Relaxed structures: SiBiSe3

In SiBiSe3, a fraction x of the Si atoms was replaced by Ge. Every composition used one cell of 10 atoms with 2 of these sites, and the atoms and the lattice relaxed.

SiBiSe3 (P-31m), relaxed in r2SCAN+D3(BJ) (our DFT code):
{"group": "P-31m", "cell": {"a": 6.789, "c": 6.882}, "sites": [["Bi", "2c", "1/3", "2/3", 0], ["Se", "6k", 0, 0.3197, 0.271], ["Si", "2e", 0, 0, 0.1664]]}

SiBiSe3 (P-31m), relaxed in LDA (GPAW):
{"group": "P-31m", "cell": {"a": 6.72, "c": 6.592}, "sites": [["Bi", "2c", "1/3", "2/3", 0], ["Se", "6k", 0, 0.3228, 0.2824], ["Si", "2e", 0, 0, 0.1729]]}

SiBiSe3 (P-31m), relaxed in optPBE-vdW (VASP):
{"group": "P-31m", "cell": {"a": 6.898, "c": 7.038}, "sites": [["Bi", "2c", "1/3", "2/3", 0], ["Se", "6k", 0, 0.3195, 0.2695], ["Si", "2e", 0, 0, 0.1644]]}

SiBiSe3 (P-31m), relaxed in HSE06+D3(BJ) (our DFT code):
{"group": "P-31m", "cell": {"a": 6.708, "c": 6.627}, "sites": [["Bi", "2c", "1/3", "2/3", 0], ["Se", "6k", 0, 0.322, 0.2802], ["Si", "2e", 0, 0, 0.1718]]}

SiBiSe3 (P-31m), relaxed in optB88-vdW (CP2K):
{"group": "P-31m", "cell": {"a": 6.907, "c": 6.913}, "sites": [["Bi", "2c", "1/3", "2/3", 0], ["Se", "6k", 0, 0.3188, 0.2751], ["Si", "2e", 0, 0, 0.1669]]}

SiGeBi2Se6 (P31m), relaxed in rVV10 (our DFT code):
{"group": "P31m", "cell": {"a": 6.958, "c": 6.812}, "sites": [["Bi", "2b", "1/3", "2/3", 0.0044], ["Ge", "1a", 0, 0, 0.1657], ["Se", "3c", 0, 0.3316, 0.2825], ["Se", "3c", 0, 0.6806, 0.7204], ["Si", "1a", 0, 0, 0.8166]]}

SiGeBi2Se6 (P31m), relaxed in LDA (GPAW):
{"group": "P31m", "cell": {"a": 6.757, "c": 6.564}, "sites": [["Bi", "2b", "1/3", "2/3", 0.0039], ["Ge", "1a", 0, 0, 0.1689], ["Se", "3c", 0, 0.3329, 0.2868], ["Se", "3c", 0, 0.6771, 0.7162], ["Si", "1a", 0, 0, 0.8146]]}

SiGeBi2Se6 (P31m), relaxed in optPBE-vdW (VASP):
{"group": "P31m", "cell": {"a": 6.941, "c": 7.024}, "sites": [["Bi", "2b", "1/3", "2/3", 0.0038], ["Ge", "1a", 0, 0, 0.1607], ["Se", "3c", 0, 0.331, 0.2732], ["Se", "3c", 0, 0.6806, 0.7296], ["Si", "1a", 0, 0, 0.8234]]}

SiGeBi2Se6 (P31m), relaxed in HSE06+D3(BJ) (our DFT code):
{"group": "P31m", "cell": {"a": 6.744, "c": 6.615}, "sites": [["Bi", "2b", "1/3", "2/3", 0.0031], ["Ge", "1a", 0, 0, 0.1685], ["Se", "3c", 0, 0.3322, 0.2839], ["Se", "3c", 0, 0.6781, 0.7188], ["Si", "1a", 0, 0, 0.8172]]}

SiGeBi2Se6 (P31m), relaxed in optB88-vdW (CP2K):
{"group": "P31m", "cell": {"a": 6.954, "c": 6.892}, "sites": [["Bi", "2b", "1/3", "2/3", 0.0039], ["Ge", "1a", 0, 0, 0.1636], ["Se", "3c", 0, 0.3311, 0.2793], ["Se", "3c", 0, 0.6814, 0.7235], ["Si", "1a", 0, 0, 0.8201]]}

GeBiSe3 (P-31m), relaxed in optPBE-vdW (VASP):
{"group": "P-31m", "cell": {"a": 6.984, "c": 7.008}, "sites": [["Bi", "2c", "1/3", "2/3", 0], ["Ge", "2e", 0, 0, 0.173], ["Se", "6k", 0, 0.3311, 0.274]]}

GeBiSe3 (P-31m), relaxed in HSE06+D3(BJ) (our DFT code):
{"group": "P-31m", "cell": {"a": 6.784, "c": 6.608}, "sites": [["Bi", "2c", "1/3", "2/3", 0], ["Ge", "2e", 0, 0, 0.1793], ["Se", "6k", 0, 0.3321, 0.2843]]}

GeBiSe3 (P-31m), relaxed in optB88-vdW (CP2K):
{"group": "P-31m", "cell": {"a": 6.999, "c": 6.871}, "sites": [["Bi", "2c", "1/3", "2/3", 0], ["Ge", "2e", 0, 0, 0.1765], ["Se", "6k", 0, 0.3311, 0.2805]]}
